Relaxed crystal structures

TlNb6Te3S5 (P-6), relaxed in r2SCAN:
{"group": "P-6", "cell": {"a": 10.063, "c": 3.485}, "sites": [["Tl", "1a", 0, 0, 0], ["Nb", "3j", 0.4856, 0.122, 0], ["Nb", "3k", 0.1045, 0.6039, 0.5], ["Te", "3k", 0.0546, 0.306, 0.5], ["S", "1c", "1/3", "2/3", 0], ["S", "1f", "2/3", "1/3", 0.5], ["S", "3j", 0.3677, 0.3122, 0]]}

Bi4TeS2 (R3m), relaxed in r2SCAN:
{"group": "R3m", "cell": {"a": 4.268, "c": 42.028}, "sites": [["S", "3a", 0, 0, 0], ["Bi", "3a", 0, 0, 0.7084], ["Te", "3a", 0, 0, 0.4173], ["Bi", "3a", 0, 0, 0.1578], ["Bi", "3a", 0, 0, 0.8653], ["S", "3a", 0, 0, 0.5942], ["Bi", "3a", 0, 0, 0.2924]]}

Bi4TeS2 (R3m), relaxed in PBEsol:
{"group": "R3m", "cell": {"a": 4.252, "c": 39.255}, "sites": [["S", "3a", 0, 0, 0], ["Bi", "3a", 0, 0, 0.7101], ["Te", "3a", 0, 0, 0.4222], ["Bi", "3a", 0, 0, 0.1562], ["Bi", "3a", 0, 0, 0.8673], ["S", "3a", 0, 0, 0.5902], ["Bi", "3a", 0, 0, 0.2912]]}

Bi2TeS (P3m1), relaxed in r2SCAN:
{"group": "P3m1", "cell": {"a": 4.262, "c": 24.764}, "sites": [["Bi", "1a", 0, 0, 0], ["Bi", "1b", "1/3", "2/3", 0.0697], ["Te", "1c", "2/3", "1/3", 0.1955], ["Bi", "1a", 0, 0, 0.2677], ["S", "1b", "1/3", "2/3", 0.338], ["Bi", "1c", "2/3", "1/3", 0.4091], ["S", "1a", 0, 0, 0.4613], ["Te", "1b", "1/3", "2/3", 0.5884], ["Bi", "1c", "2/3", "1/3", 0.6597], ["S", "1a", 0, 0, 0.7318], ["Bi", "1b", "1/3", "2/3", 0.8011], ["Te", "1c", "2/3", "1/3", 0.8735]]}

Bi7Te4S3 (R3m), relaxed in r2SCAN:
{"group": "R3m", "cell": {"a": 4.364, "c": 83.026}, "sites": [["Bi", "3a", 0, 0, 0], ["Bi", "3a", 0, 0, 0.3536], ["Te", "3a", 0, 0, 0.7225], ["Bi", "3a", 0, 0, 0.0768], ["S", "3a", 0, 0, 0.4304], ["Bi", "3a", 0, 0, 0.7842], ["Te", "3a", 0, 0, 0.1383], ["Te", "3a", 0, 0, 0.5123], ["Bi", "3a", 0, 0, 0.8659], ["S", "3a", 0, 0, 0.2209], ["Bi", "3a", 0, 0, 0.5717], ["S", "3a", 0, 0, 0.9226], ["Bi", "3a", 0, 0, 0.2772], ["Te", "3a", 0, 0, 0.631]]}

Bi4AuTe5S3 (R3m), relaxed in r2SCAN:
{"group": "R3m", "cell": {"a": 4.192, "c": 78.943}, "sites": [["Au", "3a", 0, 0, 0], ["Te", "3a", 0, 0, 0.685], ["Te", "3a", 0, 0, 0.3921], ["Bi", "3a", 0, 0, 0.0818], ["S", "3a", 0, 0, 0.7713], ["Bi", "3a", 0, 0, 0.4606], ["S", "3a", 0, 0, 0.1442], ["Te", "3a", 0, 0, 0.8517], ["Bi", "3a", 0, 0, 0.5411], ["S", "3a", 0, 0, 0.2307], ["Bi", "3a", 0, 0, 0.9197], ["Te", "3a", 0, 0, 0.6095], ["Te", "3a", 0, 0, 0.315]]}

Hf2TeS3 (P3m1), relaxed in r2SCAN:
{"group": "P3m1", "cell": {"a": 3.715, "c": 25.769}, "sites": [["Hf", "1a", 0, 0, 0], ["Te", "1b", "1/3", "2/3", 0.0725], ["S", "1a", 0, 0, 0.2087], ["Hf", "1c", "2/3", "1/3", 0.2633], ["S", "1b", "1/3", "2/3", 0.3176], ["S", "1a", 0, 0, 0.4449], ["Hf", "1c", "2/3", "1/3", 0.4994], ["S", "1b", "1/3", "2/3", 0.5538], ["S", "1a", 0, 0, 0.6811], ["Hf", "1c", "2/3", "1/3", 0.7354], ["S", "1b", "1/3", "2/3", 0.7901], ["Te", "1c", "2/3", "1/3", 0.9276]]}

Hf3TeS5 (P3m1), relaxed in r2SCAN:
{"group": "P3m1", "cell": {"a": 3.689, "c": 38.044}, "sites": [["Hf", "1a", 0, 0, 0], ["Te", "1b", "1/3", "2/3", 0.0495], ["S", "1a", 0, 0, 0.1414], ["Hf", "1c", "2/3", "1/3", 0.1787], ["S", "1b", "1/3", "2/3", 0.2158], ["S", "1a", 0, 0, 0.3019], ["Hf", "1c", "2/3", "1/3", 0.3391], ["S", "1b", "1/3", "2/3", 0.3763], ["S", "1a", 0, 0, 0.4624], ["Hf", "1c", "2/3", "1/3", 0.4995], ["S", "1b", "1/3", "2/3", 0.5367], ["S", "1a", 0, 0, 0.6228], ["Hf", "1c", "2/3", "1/3", 0.66], ["S", "1b", "1/3", "2/3", 0.6972], ["S", "1a", 0, 0, 0.7833], ["Hf", "1c", "2/3", "1/3", 0.8204], ["S", "1b", "1/3", "2/3", 0.8578], ["Te", "1c", "2/3", "1/3", 0.9506]]}

Hf4ZrTe2S8 (P3m1), relaxed in r2SCAN:
{"group": "P3m1", "cell": {"a": 3.699, "c": 31.986}, "sites": [["Zr", "1a", 0, 0, 0], ["Te", "1b", "1/3", "2/3", 0.0599], ["S", "1a", 0, 0, 0.1693], ["Hf", "1c", "2/3", "1/3", 0.2135], ["S", "1b", "1/3", "2/3", 0.2575], ["S", "1a", 0, 0, 0.36], ["Hf", "1c", "2/3", "1/3", 0.404], ["S", "1b", "1/3", "2/3", 0.4481], ["S", "1a", 0, 0, 0.5507], ["Hf", "1c", "2/3", "1/3", 0.5947], ["S", "1b", "1/3", "2/3", 0.6388], ["S", "1a", 0, 0, 0.7413], ["Hf", "1c", "2/3", "1/3", 0.7853], ["S", "1b", "1/3", "2/3", 0.8295], ["Te", "1c", "2/3", "1/3", 0.9402]]}

HfW2Te4S2 (Pm), relaxed in r2SCAN:
{"group": "Pm", "cell": {"a": 6.302, "b": 3.554, "c": 21.319, "beta": 92.69}, "sites": [["W", "1a", 0.0409, 0, 0.0102], ["W", "1b", 0.3947, 0.5, 0.0002], ["Te", "1b", 0.1514, 0.5, 0.1022], ["Te", "1a", 0.6537, 0, 0.0731], ["Te", "1a", 0.2842, 0, 0.9084], ["Te", "1b", 0.7817, 0.5, 0.9365], ["W", "1b", 0.9529, 0.5, 0.3607], ["W", "1a", 0.5959, 0, 0.3507], ["Te", "1a", 0.8717, 0, 0.4525], ["Te", "1b", 0.3602, 0.5, 0.4243], ["Te", "1b", 0.6772, 0.5, 0.2587], ["Te", "1a", 0.1886, 0, 0.2878], ["S", "1a", 0.2364, 0, 0.6118], ["S", "1b", 0.736, 0.5, 0.6119], ["Hf", "1a", 0.5787, 0, 0.6804], ["Hf", "1b", 0.0785, 0.5, 0.6804], ["S", "1a", 0.9208, 0, 0.7489], ["S", "1b", 0.4212, 0.5, 0.7489]]}

ZrMoTe2S2 (P3m1), relaxed in r2SCAN:
{"group": "P3m1", "cell": {"a": 3.625, "c": 13.704}, "sites": [["Mo", "1c", "2/3", "1/3", 0], ["Te", "1a", 0, 0, 0.129], ["Te", "1a", 0, 0, 0.871], ["S", "1b", "1/3", "2/3", 0.3959], ["Zr", "1a", 0, 0, 0.5031], ["S", "1c", "2/3", "1/3", 0.6103]]}

HfMoTe2S2 (P3m1), relaxed in r2SCAN:
{"group": "P3m1", "cell": {"a": 3.605, "c": 13.775}, "sites": [["Mo", "1c", "2/3", "1/3", 0], ["Te", "1a", 0, 0, 0.1288], ["Te", "1a", 0, 0, 0.8712], ["S", "1b", "1/3", "2/3", 0.3979], ["Hf", "1a", 0, 0, 0.5033], ["S", "1c", "2/3", "1/3", 0.6087]]}

HfMoTe2S2 (P3m1), relaxed in PBEsol:
{"group": "P3m1", "cell": {"a": 3.539, "c": 13.299}, "sites": [["Mo", "1c", "2/3", "1/3", 0], ["Te", "1a", 0, 0, 0.1344], ["Te", "1a", 0, 0, 0.8655], ["S", "1b", "1/3", "2/3", 0.3938], ["Hf", "1a", 0, 0, 0.5049], ["S", "1c", "2/3", "1/3", 0.6159]]}
